Relaxed point defects in Hf3TiO8 (P-1)

Each is one defect in a periodic cell, named by the atoms that it adds and removes. Nearby atoms may have rearranged, and its site needn't be the most stable one. Unless it was free, the lattice is the bulk crystal's, which may come from another functional.

One interstitial Ti atom (Hf24O64Ti9, charge +3, atomic moments summing to 1 μB), loosely relaxed in r2SCAN:
97
Lattice="1.7164 -10.3785 -0.0074 -9.2295 -5.2284 0.0051 0.9972 -5.0406 -10.205" pbc="T T T"
Hf -3.151 -16.981 -10.05
Hf -4.046 -11.843 -9.996
Hf 0.944 -11.795 -10.012
Hf 0.112 -6.592 -10.013
O 0.256 -13.692 -9.356
O -0.609 -8.493 -9.393
O -4.795 -13.742 -9.328
O -5.724 -8.482 -9.227
O -2.131 -15.407 -8.973
O -2.906 -10.253 -9.001
O -8.02 -10.169 -8.952
O -6.633 -17.992 -8.948
O -7.188 -15.345 -8.891
O -3.371 -7.626 -8.871
O -2.479 -12.788 -8.831
O -7.547 -12.731 -8.841
O -5.308 -11.121 -8.487
O -0.24 -11.119 -8.473
O -1.142 -5.971 -8.485
O -4.464 -16.415 -8.438
Hf 1.312 -14.481 -7.857
Hf -4.313 -9.369 -7.851
Ti -5.102 -18.187 -7.799
Hf -3.6 -14.423 -7.846
Hf 0.428 -9.152 -7.845
Ti -6.908 -11.426 -7.455
Ti -6.243 -16.14 -7.395
Ti -1.774 -11.432 -7.422
Ti -2.7 -6.24 -7.399
O -1.236 -9.59 -6.783
O -6.249 -9.423 -6.839
O -0.325 -14.827 -6.737
O -5.362 -14.66 -6.711
O 2.104 -13.048 -6.516
O -2.572 -15.693 -6.364
O -3.064 -13.087 -6.376
O -3.425 -10.519 -6.356
O -3.937 -7.904 -6.417
O 1.085 -7.806 -6.407
O 1.517 -10.359 -6.282
O 0.8 -5.261 -6.33
O -4.934 -17.343 -6.055
O -0.742 -12.184 -6.058
O -5.868 -12.059 -6.018
O -1.66 -6.971 -6.03
Hf -1.551 -14.052 -5.283
Hf -2.415 -8.853 -5.268
Hf -6.652 -13.953 -5.217
Hf -7.481 -8.886 -5.158
Hf -4.115 -11.85 -4.885
Hf 0.922 -11.809 -4.873
Hf -4.952 -6.657 -4.886
Hf 0.052 -6.604 -4.895
O -5.727 -8.553 -4.163
O -0.677 -8.525 -4.19
O -1.514 -3.332 -4.167
O -4.897 -13.703 -4.137
O -8.452 -7.585 -3.869
O -7.292 -15.378 -3.808
O -7.635 -12.762 -3.824
O -2.574 -12.824 -3.818
O -8.178 -10.208 -3.769
O -3.104 -10.216 -3.841
O -3.435 -7.627 -3.822
O -3.953 -5.017 -3.829
O -0.32 -11.088 -3.473
O -6.207 -5.905 -3.466
O -5.352 -11.096 -3.432
O -1.184 -5.908 -3.431
Ti -3.825 -14.521 -2.811
Ti -4.704 -9.339 -2.775
Ti 0.302 -9.307 -2.801
Ti -0.563 -4.137 -2.753
Hf -2.013 -11.465 -2.359
Hf -7.892 -6.292 -2.351
Hf -7.045 -11.461 -2.316
Hf -2.889 -6.288 -2.338
O -5.36 -14.815 -1.693
O -6.247 -9.591 -1.693
O -1.213 -9.577 -1.719
O -2.079 -4.4 -1.707
O -3.191 -13.158 -1.357
O -4.027 -7.98 -1.351
O 0.999 -7.957 -1.396
O 0.158 -2.762 -1.387
O -3.543 -10.53 -1.253
O 1.484 -10.534 -1.271
O -4.422 -5.348 -1.246
O 0.658 -5.329 -1.174
O -5.895 -12.258 -0.863
O -0.883 -12.205 -0.876
O -6.769 -7.045 -0.853
O -1.742 -7.016 -0.844
Hf -6.714 -14.169 -0.37
Hf -7.514 -8.905 -0.228
Hf -2.475 -8.926 -0.224
Hf -3.339 -3.73 -0.246

O in place of one Hf atom (Hf23O65Ti8, charge +2), loosely relaxed in r2SCAN:
96
Lattice="1.7164 -10.3785 -0.0074 -9.2295 -5.2284 0.0051 0.9972 -5.0406 -10.205" pbc="T T T"
Hf -3.244 -16.955 -9.979
Hf 0.988 -11.782 -9.979
Hf 0.133 -6.527 -10
Hf -4.098 -11.745 -9.893
O 0.245 -13.647 -9.291
O -5.677 -8.434 -9.305
O -0.627 -8.432 -9.328
O -4.844 -13.62 -9.227
O -2.162 -15.332 -8.968
O -7.983 -10.166 -8.97
O -6.656 -17.931 -8.906
O -2.958 -10.131 -8.95
O -3.343 -7.518 -8.881
O -7.145 -15.384 -8.832
O -7.559 -12.749 -8.824
O -2.5 -12.708 -8.842
O -1.163 -5.816 -8.604
O -4.529 -16.271 -8.531
O -0.301 -11.094 -8.53
O -5.374 -10.97 -8.428
Hf -4.409 -9.146 -7.918
Hf -3.669 -14.464 -7.824
Hf 1.467 -14.386 -7.817
Hf 0.45 -9.231 -7.846
Ti -6.192 -16.533 -7.503
Ti -6.976 -11.514 -7.449
Ti -1.83 -11.445 -7.416
Ti -2.607 -6.156 -7.45
O -0.207 -14.833 -6.678
O -1.169 -9.693 -6.712
O -5.263 -15.016 -6.566
O 1.956 -12.839 -6.515
O -6.176 -9.424 -6.534
O 0.79 -5.432 -6.526
O -2.478 -15.68 -6.373
O -3.084 -13.087 -6.378
O -3.45 -10.496 -6.389
O 1.584 -10.434 -6.354
O -3.906 -7.895 -6.361
O 1.129 -7.915 -6.406
O -1.524 -7.133 -6.32
O -6.499 -7.228 -6.237
O -5.813 -12.207 -6.122
O -0.754 -12.205 -6.078
O -6.87 -8.524 -5.854
Hf -6.587 -14.065 -5.273
Hf -1.532 -14.031 -5.292
Hf -2.394 -8.914 -5.336
Hf 0.073 -6.669 -5.023
Hf -4.141 -11.807 -4.916
Hf 0.978 -11.847 -4.893
Hf -4.94 -6.535 -4.863
O -0.654 -8.536 -4.21
O -4.915 -13.631 -4.116
O -2.879 -7.157 -4.057
O -1.593 -3.313 -4.122
O -1.778 -6.154 -3.96
O -7.6 -12.765 -3.897
O -2.592 -12.756 -3.857
O -5.003 -8.266 -3.91
O -7.291 -15.384 -3.83
O -3.071 -10.175 -3.825
O -4.071 -4.928 -3.776
O -8.613 -7.617 -3.653
O -6.324 -5.851 -3.576
O 0.539 -5.206 -3.624
O -0.316 -11.066 -3.479
O -5.451 -11.027 -3.515
Ti -3.871 -14.412 -2.794
Ti 0.326 -9.305 -2.808
Ti -0.415 -3.845 -2.769
Ti -4.716 -9.476 -2.616
Hf -7.159 -11.457 -2.36
Hf -2.001 -11.435 -2.378
Hf -7.885 -6.248 -2.315
Hf -2.933 -6.193 -2.182
O -5.359 -14.769 -1.68
O -6.332 -9.567 -1.701
O -1.197 -9.571 -1.69
O -1.999 -4.421 -1.724
O -3.161 -13.109 -1.389
O 1.006 -7.914 -1.409
O 1.502 -10.468 -1.261
O -3.984 -7.916 -1.348
O 0.185 -2.705 -1.254
O -3.555 -10.497 -1.247
O -4.433 -5.287 -1.173
O 0.669 -5.28 -1.088
O -5.909 -12.193 -0.926
O -0.826 -12.204 -0.923
O -1.67 -7.014 -0.901
O -6.745 -7.017 -0.83
Hf -6.655 -14.076 -0.252
Hf -7.507 -8.904 -0.168
Hf -2.454 -8.882 -0.203
Hf -3.305 -3.662 -0.248

O in place of one Hf atom (Hf23O65Ti8, charge -2), loosely relaxed in r2SCAN:
96
Lattice="1.7164 -10.3785 -0.0074 -9.2295 -5.2284 0.0051 0.9972 -5.0406 -10.205" pbc="T T T"
Hf -3.225 -16.947 -9.975
Hf 1.006 -11.749 -9.962
Hf 0.142 -6.55 -9.972
Hf -4.085 -11.745 -9.945
O -4.8 -13.646 -9.357
O 0.265 -13.638 -9.319
O -5.657 -8.462 -9.336
O -0.626 -8.44 -9.322
O -2.127 -15.317 -9.005
O -7.993 -10.163 -8.965
O -2.975 -10.119 -8.977
O -6.637 -17.929 -8.915
O -7.188 -15.348 -8.922
O -3.355 -7.506 -8.884
O -7.542 -12.732 -8.799
O -2.503 -12.689 -8.829
O -4.464 -16.265 -8.539
O -0.285 -11.071 -8.492
O -5.339 -11.033 -8.461
O -1.149 -5.877 -8.524
Hf -3.689 -14.42 -7.87
Hf -4.456 -9.185 -7.89
Hf 1.475 -14.349 -7.791
Hf 0.52 -9.192 -7.839
Ti -6.068 -16.595 -7.365
Ti -1.81 -11.355 -7.395
Ti -2.638 -6.141 -7.431
Ti -6.964 -11.409 -7.349
O -0.301 -14.751 -6.76
O -5.397 -14.704 -6.798
O -6.151 -9.588 -6.662
O -1.187 -9.555 -6.737
O 1.834 -12.828 -6.55
O 0.715 -5.395 -6.494
O -2.565 -15.642 -6.388
O -3.12 -13.058 -6.386
O -3.427 -10.451 -6.358
O 1.106 -7.852 -6.37
O -3.907 -7.819 -6.438
O 1.601 -10.383 -6.327
O -4.974 -17.163 -6.094
O -1.643 -6.941 -6.055
O -5.845 -12.131 -6.004
O -0.827 -12.117 -6.036
Hf -6.595 -14.038 -5.298
Hf -1.578 -14.019 -5.314
O -6.564 -9.348 -5.257
Hf -2.435 -8.8 -5.3
Hf -5.045 -6.612 -4.974
Hf 1.003 -11.866 -4.925
Hf -4.106 -11.814 -4.907
Hf 0.081 -6.552 -4.897
O -5.485 -8.718 -4.533
O -4.851 -13.732 -4.163
O -1.606 -3.305 -4.198
O -0.717 -8.455 -4.149
O -2.558 -12.751 -3.856
O -4.023 -4.985 -3.853
O -7.259 -15.388 -3.825
O -7.612 -12.804 -3.835
O -3.052 -10.186 -3.845
O -3.568 -7.629 -3.787
O -8.297 -10.299 -3.69
O -8.655 -7.636 -3.651
O -1.323 -5.84 -3.571
O -0.305 -11.028 -3.479
O -5.304 -11.107 -3.397
O -6.224 -5.988 -3.421
Ti -0.471 -4.054 -2.879
Ti -3.866 -14.517 -2.77
Ti 0.333 -9.28 -2.819
Ti -4.621 -9.365 -2.706
Hf -7.083 -11.433 -2.377
Hf -1.982 -11.432 -2.376
Hf -7.945 -6.298 -2.322
Hf -2.883 -6.225 -2.349
O -6.251 -9.492 -1.783
O -5.388 -14.764 -1.706
O -1.207 -9.547 -1.703
O -2.067 -4.364 -1.713
O -3.159 -13.128 -1.401
O 1.012 -7.916 -1.388
O -3.568 -10.474 -1.296
O -4.017 -7.939 -1.32
O 0.154 -2.74 -1.259
O 1.486 -10.476 -1.242
O -4.423 -5.314 -1.237
O 0.691 -5.303 -1.166
O -5.909 -12.182 -0.885
O -0.853 -12.162 -0.881
O -1.707 -6.972 -0.873
O -6.788 -6.99 -0.816
Hf -3.305 -3.679 -0.256
Hf -6.671 -14.075 -0.228
Hf -7.529 -8.905 -0.196
Hf -2.439 -8.851 -0.199

O in place of one Hf atom (Hf23O65Ti8, charge -4), loosely relaxed in r2SCAN:
96
Lattice="1.7164 -10.3785 -0.0074 -9.2295 -5.2284 0.0051 0.9972 -5.0406 -10.205" pbc="T T T"
Hf -3.202 -16.988 -9.951
Hf -4.041 -11.809 -9.957
Hf 0.964 -11.795 -9.972
Hf 0.145 -6.581 -9.971
O -4.717 -13.74 -9.426
O -5.611 -8.538 -9.395
O 0.244 -13.68 -9.326
O -0.613 -8.46 -9.329
O -7.982 -10.196 -8.964
O -2.923 -10.178 -8.984
O -6.662 -17.98 -8.931
O -7.181 -15.419 -8.899
O -2.135 -15.362 -8.934
O -3.331 -7.547 -8.894
O -7.536 -12.754 -8.788
O -2.481 -12.74 -8.837
O -0.284 -11.085 -8.497
O -1.152 -5.884 -8.527
O -4.44 -16.375 -8.388
O -5.272 -11.139 -8.45
Hf -4.419 -9.232 -7.936
Hf -3.687 -14.433 -7.831
Hf 1.467 -14.373 -7.803
Hf 0.52 -9.192 -7.814
Ti -6.119 -16.59 -7.382
Ti -6.949 -11.405 -7.355
Ti -1.8 -11.359 -7.376
Ti -2.659 -6.144 -7.385
O -5.528 -14.508 -7.03
O -6.08 -9.543 -6.793
O -1.2 -9.543 -6.753
O -0.325 -14.766 -6.75
O 1.764 -12.8 -6.598
O -6.571 -8.181 -6.456
O -3.909 -7.874 -6.462
O 0.746 -5.365 -6.49
O -3.12 -13.064 -6.39
O 1.136 -7.839 -6.368
O -2.615 -15.697 -6.274
O -3.407 -10.459 -6.335
O 1.498 -10.352 -6.331
O -1.587 -6.941 -6.089
O -5.866 -12.084 -5.964
O -0.817 -12.122 -6.035
O -5.418 -16.504 -5.675
Hf -6.528 -14.114 -5.328
Hf -1.598 -14.032 -5.27
Hf -2.44 -8.751 -5.261
Hf -5.37 -6.977 -5.125
Hf 1.041 -11.872 -4.918
Hf -4.121 -11.785 -4.891
Hf 0.146 -6.562 -4.9
O -4.788 -13.786 -4.219
O -0.689 -8.45 -4.152
O -1.568 -3.313 -4.212
O -5.61 -8.63 -4.017
O -3.412 -7.398 -4.002
O -2.525 -12.627 -3.916
O -7.243 -15.411 -3.813
O -7.579 -12.864 -3.838
O -3.115 -10.103 -3.799
O -8.197 -10.322 -3.701
O -3.91 -4.77 -3.662
O -8.621 -7.658 -3.645
O -1.233 -5.826 -3.558
O -0.299 -11.025 -3.5
O -5.299 -11.219 -3.335
O -6.101 -6.015 -3.348
Ti -0.43 -4.085 -2.887
Ti -3.834 -14.592 -2.796
Ti 0.367 -9.301 -2.849
Ti -4.741 -9.386 -2.701
Hf -1.983 -11.427 -2.363
Hf -2.895 -6.229 -2.438
Hf -7.087 -11.497 -2.343
Hf -7.889 -6.33 -2.317
O -5.396 -14.801 -1.71
O -1.18 -9.567 -1.706
O -2.005 -4.39 -1.704
O -6.284 -9.651 -1.633
O -3.127 -13.165 -1.419
O -4 -7.986 -1.408
O 1.025 -7.958 -1.398
O 0.189 -2.776 -1.251
O -3.495 -10.558 -1.188
O 1.51 -10.526 -1.238
O -4.392 -5.363 -1.202
O 0.647 -5.35 -1.154
O -0.82 -12.2 -0.909
O -1.728 -7.017 -0.895
O -5.911 -12.221 -0.818
O -6.764 -7.047 -0.803
Hf -3.279 -3.723 -0.289
Hf -6.656 -14.12 -0.23
Hf -7.517 -8.959 -0.172
Hf -2.458 -8.902 -0.218

O in place of one Hf atom (Hf23O65Ti8, charge -6), loosely relaxed in r2SCAN:
96
Lattice="1.7164 -10.3785 -0.0074 -9.2295 -5.2284 0.0051 0.9972 -5.0406 -10.205" pbc="T T T"
Hf -3.23 -16.979 -10.001
Hf -4.032 -11.813 -9.993
Hf 0.186 -6.623 -10.019
Hf 0.992 -11.821 -9.93
O -5.622 -8.543 -9.467
O -4.79 -13.7 -9.329
O 0.242 -13.692 -9.306
O -0.652 -8.497 -9.325
O -8.023 -10.201 -9.026
O -2.933 -10.169 -8.996
O -3.357 -7.545 -8.981
O -6.629 -18.002 -8.922
O -7.202 -15.413 -8.901
O -2.129 -15.358 -8.921
O -7.591 -12.794 -8.793
O -2.489 -12.745 -8.844
O -1.161 -5.928 -8.551
O -4.476 -16.321 -8.546
O -5.238 -11.124 -8.535
O -0.294 -11.111 -8.477
Hf -4.493 -9.21 -7.949
Hf -3.695 -14.461 -7.83
Hf 1.453 -14.419 -7.797
Hf 0.489 -9.214 -7.817
Ti -6.095 -16.678 -7.371
Ti -1.86 -11.36 -7.394
Ti -6.835 -11.117 -7.41
Ti -2.673 -6.177 -7.422
O -6.259 -9.499 -7.013
O -5.393 -14.764 -6.759
O -0.342 -14.78 -6.761
O -1.237 -9.588 -6.725
O 1.758 -12.88 -6.563
O -3.883 -7.723 -6.605
O 0.664 -5.431 -6.508
O -3.169 -13.043 -6.395
O -3.458 -10.457 -6.442
O 1.624 -10.457 -6.352
O -2.614 -15.656 -6.3
O 0.992 -8.016 -6.254
O -5.003 -17.351 -6.16
O -1.637 -6.96 -6.064
O -5.931 -12.051 -6.027
O -0.874 -12.139 -6.029
Hf -6.607 -14.033 -5.305
Hf -1.628 -14.036 -5.316
Hf -2.589 -8.782 -5.265
Hf 0.943 -11.856 -4.924
Hf -4.218 -11.631 -4.889
Hf -5.148 -6.849 -4.92
Hf 0.087 -6.568 -4.922
O -4.863 -8.991 -4.794
O -1.643 -3.319 -4.202
O -4.995 -13.422 -4.128
O -0.764 -8.469 -4.119
O -4.718 -15.85 -3.943
O -7.349 -15.35 -3.868
O -2.667 -12.756 -3.878
O -3.332 -7.412 -3.885
O -7.652 -12.79 -3.814
O -2.96 -10.222 -3.814
O -4.026 -4.91 -3.764
O -8.233 -10.249 -3.715
O -8.712 -7.588 -3.674
O -0.339 -11.06 -3.489
O -1.243 -5.811 -3.54
O -5.396 -10.992 -3.375
O -5.977 -7.63 -3.151
Ti -3.867 -14.357 -2.976
Ti 0.311 -9.303 -2.869
Ti -4.909 -9.121 -2.878
Ti -0.442 -4.05 -2.892
Hf -7.654 -6.345 -2.482
Hf -2.022 -11.448 -2.36
Hf -7.111 -11.445 -2.34
Hf -2.846 -6.214 -2.344
O -5.315 -14.807 -1.789
O -1.173 -9.611 -1.663
O -2.047 -4.383 -1.712
O -6.321 -9.619 -1.61
O -3.137 -13.146 -1.444
O -3.97 -7.983 -1.353
O 1.013 -8.015 -1.381
O 1.635 -10.622 -1.303
O 0.158 -2.884 -1.28
O -3.489 -10.563 -1.177
O -4.398 -5.372 -1.225
O 0.64 -5.407 -1.14
O -5.902 -12.275 -0.929
O -0.81 -12.223 -0.922
O -1.692 -7.03 -0.87
O -6.819 -7.004 -0.758
Hf -6.642 -14.187 -0.328
Hf -3.32 -3.715 -0.279
Hf -2.459 -8.931 -0.217
Hf -7.556 -8.952 -0.147

O in place of one Hf atom (Hf23O65Ti8, charge +1, atomic moments summing to 0.9 μB), loosely relaxed in r2SCAN:
96
Lattice="1.7164 -10.3785 -0.0074 -9.2295 -5.2284 0.0051 0.9972 -5.0406 -10.205" pbc="T T T"
Hf -3.249 -16.957 -9.969
Hf 0.985 -11.787 -9.966
Hf 0.126 -6.526 -9.996
Hf -4.1 -11.75 -9.889
O 0.246 -13.65 -9.296
O -5.675 -8.444 -9.303
O -0.628 -8.432 -9.329
O -4.849 -13.624 -9.223
O -2.168 -15.331 -8.967
O -7.979 -10.17 -8.963
O -2.953 -10.131 -8.958
O -6.647 -17.938 -8.932
O -3.341 -7.521 -8.89
O -7.147 -15.387 -8.815
O -7.56 -12.75 -8.83
O -2.502 -12.707 -8.838
O -1.164 -5.819 -8.603
O -4.526 -16.284 -8.523
O -0.29 -11.094 -8.517
O -5.368 -10.978 -8.427
Hf -4.394 -9.147 -7.921
Hf -3.684 -14.482 -7.819
Hf 1.469 -14.373 -7.814
Hf 0.451 -9.224 -7.842
Ti -6.22 -16.555 -7.479
Ti -6.987 -11.514 -7.444
Ti -1.825 -11.443 -7.411
Ti -2.595 -6.162 -7.443
O -0.203 -14.829 -6.675
O -1.172 -9.681 -6.719
O 1.915 -12.785 -6.571
O -6.155 -9.439 -6.551
O -5.26 -15.039 -6.546
O 0.795 -5.414 -6.517
O -2.473 -15.679 -6.369
O -3.101 -13.099 -6.374
O -3.446 -10.494 -6.387
O -3.891 -7.884 -6.375
O 1.143 -7.888 -6.419
O 1.58 -10.388 -6.331
O -1.508 -7.129 -6.313
O -6.521 -7.249 -6.195
O -5.807 -12.204 -6.122
O -0.784 -12.194 -6.066
O -6.857 -8.575 -5.847
Hf -6.59 -14.057 -5.275
Hf -1.539 -14.028 -5.296
Hf -2.391 -8.903 -5.341
Hf 0.076 -6.654 -5.029
Hf -4.139 -11.805 -4.917
Hf 0.975 -11.838 -4.913
Hf -4.943 -6.54 -4.869
O -0.649 -8.526 -4.215
O -4.914 -13.632 -4.113
O -2.878 -7.153 -4.059
O -1.595 -3.306 -4.137
O -1.776 -6.147 -3.958
O -2.594 -12.752 -3.857
O -7.594 -12.746 -3.908
O -4.999 -8.268 -3.91
O -7.289 -15.373 -3.818
O -3.071 -10.169 -3.825
O -4.07 -4.927 -3.779
O -8.62 -7.606 -3.667
O -6.318 -5.854 -3.567
O 0.534 -5.198 -3.616
O -0.32 -11.06 -3.488
O -5.45 -11.028 -3.514
Ti -3.873 -14.418 -2.795
Ti 0.316 -9.31 -2.817
Ti -0.423 -3.829 -2.783
Ti -4.71 -9.475 -2.62
Hf -7.16 -11.457 -2.356
Hf -1.999 -11.433 -2.38
Hf -7.889 -6.251 -2.319
Hf -2.931 -6.197 -2.182
O -5.358 -14.775 -1.677
O -6.327 -9.571 -1.698
O -1.203 -9.572 -1.694
O -2 -4.422 -1.733
O -3.158 -13.116 -1.393
O 1.008 -7.921 -1.421
O 1.503 -10.474 -1.253
O -3.98 -7.922 -1.347
O 0.186 -2.711 -1.258
O -3.554 -10.506 -1.244
O -4.43 -5.292 -1.175
O 0.681 -5.293 -1.072
O -5.905 -12.202 -0.93
O -0.82 -12.21 -0.935
O -1.671 -7.011 -0.897
O -6.743 -7.025 -0.834
Hf -6.66 -14.08 -0.251
Hf -3.301 -3.66 -0.253
Hf -7.511 -8.911 -0.167
Hf -2.45 -8.886 -0.197

O in place of one Hf atom (Hf23O65Ti8, charge -1, atomic moments summing to 0.9 μB), loosely relaxed in r2SCAN:
96
Lattice="1.7164 -10.3785 -0.0074 -9.2295 -5.2284 0.0051 0.9972 -5.0406 -10.205" pbc="T T T"
Hf -3.227 -16.959 -9.962
Hf 1.01 -11.753 -9.969
Hf 0.132 -6.559 -9.989
Hf -4.101 -11.751 -9.935
O -4.817 -13.628 -9.339
O 0.275 -13.64 -9.317
O -5.676 -8.45 -9.278
O -0.625 -8.451 -9.334
O -2.127 -15.325 -9.004
O -7.981 -10.181 -8.955
O -2.973 -10.125 -8.986
O -6.636 -17.933 -8.914
O -7.199 -15.353 -8.934
O -3.345 -7.523 -8.887
O -7.551 -12.749 -8.806
O -2.506 -12.688 -8.83
O -4.474 -16.244 -8.55
O -0.291 -11.086 -8.49
O -1.149 -5.879 -8.535
O -5.358 -10.996 -8.411
Hf -3.689 -14.405 -7.873
Hf -4.389 -9.165 -7.907
Hf 1.478 -14.353 -7.792
Hf 0.501 -9.215 -7.845
Ti -6.065 -16.588 -7.369
Ti -7.024 -11.485 -7.409
Ti -1.812 -11.37 -7.39
Ti -2.627 -6.128 -7.432
O -5.392 -14.697 -6.789
O -0.289 -14.75 -6.759
O -1.208 -9.563 -6.744
O -6.202 -9.498 -6.561
O 1.869 -12.84 -6.541
O 0.731 -5.398 -6.5
O -2.56 -15.615 -6.39
O -3.118 -13.035 -6.392
O 1.103 -7.857 -6.393
O -3.917 -7.803 -6.436
O -3.461 -10.425 -6.35
O 1.604 -10.387 -6.328
O -4.952 -17.166 -6.107
O -1.646 -6.939 -6.053
O -5.876 -12.088 -6.008
O -0.817 -12.116 -6.034
Hf -6.601 -14.035 -5.296
Hf -1.572 -14.002 -5.317
O -6.606 -9.254 -5.299
Hf -2.435 -8.792 -5.295
Hf -5.025 -6.564 -4.982
Hf 1.02 -11.875 -4.925
Hf -4.115 -11.819 -4.912
Hf 0.084 -6.559 -4.896
O -5.597 -8.695 -4.558
O -4.858 -13.726 -4.167
O -1.592 -3.31 -4.204
O -0.722 -8.461 -4.148
O -2.56 -12.75 -3.859
O -4.013 -4.976 -3.857
O -7.253 -15.396 -3.825
O -7.619 -12.818 -3.834
O -3.067 -10.182 -3.837
O -3.62 -7.65 -3.785
O -8.266 -10.312 -3.712
O -8.63 -7.654 -3.656
O -1.307 -5.853 -3.565
O -0.297 -11.036 -3.479
O -5.314 -11.089 -3.412
O -6.223 -5.981 -3.43
Ti -0.453 -4.064 -2.891
Ti -3.866 -14.511 -2.77
Ti 0.337 -9.283 -2.818
Ti -4.572 -9.401 -2.62
Hf -7.075 -11.452 -2.382
Hf -1.968 -11.437 -2.386
Hf -2.881 -6.236 -2.355
Hf -7.937 -6.297 -2.324
O -6.237 -9.502 -1.767
O -5.376 -14.769 -1.691
O -1.209 -9.554 -1.701
O -2.058 -4.375 -1.727
O -3.156 -13.133 -1.399
O 1.017 -7.922 -1.386
O -3.572 -10.478 -1.292
O -4.014 -7.952 -1.299
O 0.161 -2.748 -1.263
O 1.489 -10.479 -1.239
O -4.415 -5.326 -1.239
O 0.703 -5.308 -1.18
O -5.895 -12.196 -0.886
O -0.847 -12.173 -0.892
O -1.704 -6.973 -0.874
O -6.794 -6.985 -0.806
Hf -3.291 -3.686 -0.284
Hf -6.668 -14.079 -0.228
Hf -7.524 -8.912 -0.207
Hf -2.42 -8.845 -0.183

O in place of one Hf atom (Hf23O65Ti8, charge -3, atomic moments summing to 0.9 μB), loosely relaxed in r2SCAN:
96
Lattice="1.7164 -10.3785 -0.0074 -9.2295 -5.2284 0.0051 0.9972 -5.0406 -10.205" pbc="T T T"
Hf -3.206 -16.967 -9.963
Hf 1.006 -11.779 -9.961
Hf 0.138 -6.567 -9.985
Hf -4.075 -11.769 -9.937
O -5.566 -8.549 -9.463
O -4.792 -13.668 -9.323
O 0.269 -13.658 -9.319
O -0.633 -8.445 -9.314
O -7.969 -10.202 -8.976
O -2.985 -10.129 -8.962
O -6.634 -17.954 -8.923
O -7.183 -15.381 -8.919
O -2.117 -15.317 -8.947
O -7.554 -12.767 -8.803
O -2.496 -12.697 -8.823
O -3.357 -7.505 -8.81
O -4.444 -16.335 -8.475
O -0.285 -11.081 -8.501
O -1.137 -5.852 -8.546
O -5.344 -11.082 -8.447
Hf -4.497 -9.22 -7.863
Hf -3.685 -14.448 -7.842
Hf 1.512 -14.346 -7.8
Hf 0.51 -9.22 -7.843
Ti -7.003 -11.51 -7.367
Ti -1.818 -11.37 -7.392
Ti -2.624 -6.106 -7.441
Ti -6.069 -16.599 -7.321
O -6.574 -8.669 -7.164
O -5.425 -14.706 -6.814
O -0.266 -14.735 -6.749
O -1.179 -9.57 -6.738
O 1.819 -12.8 -6.554
O -6.107 -9.755 -6.484
O 0.723 -5.399 -6.511
O -2.526 -15.688 -6.357
O -3.124 -13.102 -6.369
O -3.403 -10.502 -6.366
O 1.119 -7.846 -6.393
O 1.579 -10.373 -6.311
O -4.005 -7.946 -6.32
O -1.641 -6.95 -6.093
O -5.84 -12.151 -6.018
O -0.838 -12.128 -6.032
O -5.031 -17.056 -5.938
Hf -6.597 -14.044 -5.285
Hf -1.573 -14.04 -5.307
Hf -2.426 -8.803 -5.284
Hf 0.987 -11.864 -4.911
Hf -4.113 -11.817 -4.89
Hf -5.019 -6.684 -4.861
Hf 0.095 -6.539 -4.898
O -4.855 -13.731 -4.173
O -0.673 -8.451 -4.168
O -1.601 -3.305 -4.188
O -5.616 -8.472 -4.004
O -7.6 -12.793 -3.851
O -7.26 -15.393 -3.816
O -2.565 -12.744 -3.846
O -3.099 -10.161 -3.835
O -3.316 -7.513 -3.849
O -4.018 -4.971 -3.823
O -8.227 -10.275 -3.722
O -8.658 -7.629 -3.647
O -0.321 -11.024 -3.486
O -1.249 -5.805 -3.545
O -5.334 -11.12 -3.415
O -6.211 -5.922 -3.37
Ti -0.426 -4.057 -2.88
Ti -3.862 -14.509 -2.774
Ti -4.732 -9.303 -2.76
Ti 0.334 -9.283 -2.822
Hf -7.074 -11.444 -2.358
Hf -2 -11.425 -2.355
Hf -7.927 -6.304 -2.313
Hf -2.847 -6.217 -2.34
O -5.41 -14.758 -1.729
O -1.196 -9.544 -1.706
O -2.055 -4.361 -1.695
O -6.263 -9.607 -1.636
O -3.142 -13.142 -1.39
O 1.023 -7.932 -1.401
O -4.013 -7.942 -1.334
O 0.171 -2.76 -1.256
O -3.49 -10.533 -1.196
O 1.49 -10.497 -1.244
O -4.408 -5.323 -1.218
O 0.647 -5.323 -1.178
O -5.902 -12.205 -0.859
O -0.849 -12.173 -0.881
O -1.699 -6.996 -0.87
O -6.777 -7.015 -0.813
Hf -6.651 -14.093 -0.238
Hf -7.515 -8.941 -0.19
Hf -2.454 -8.877 -0.204
Hf -3.311 -3.695 -0.25
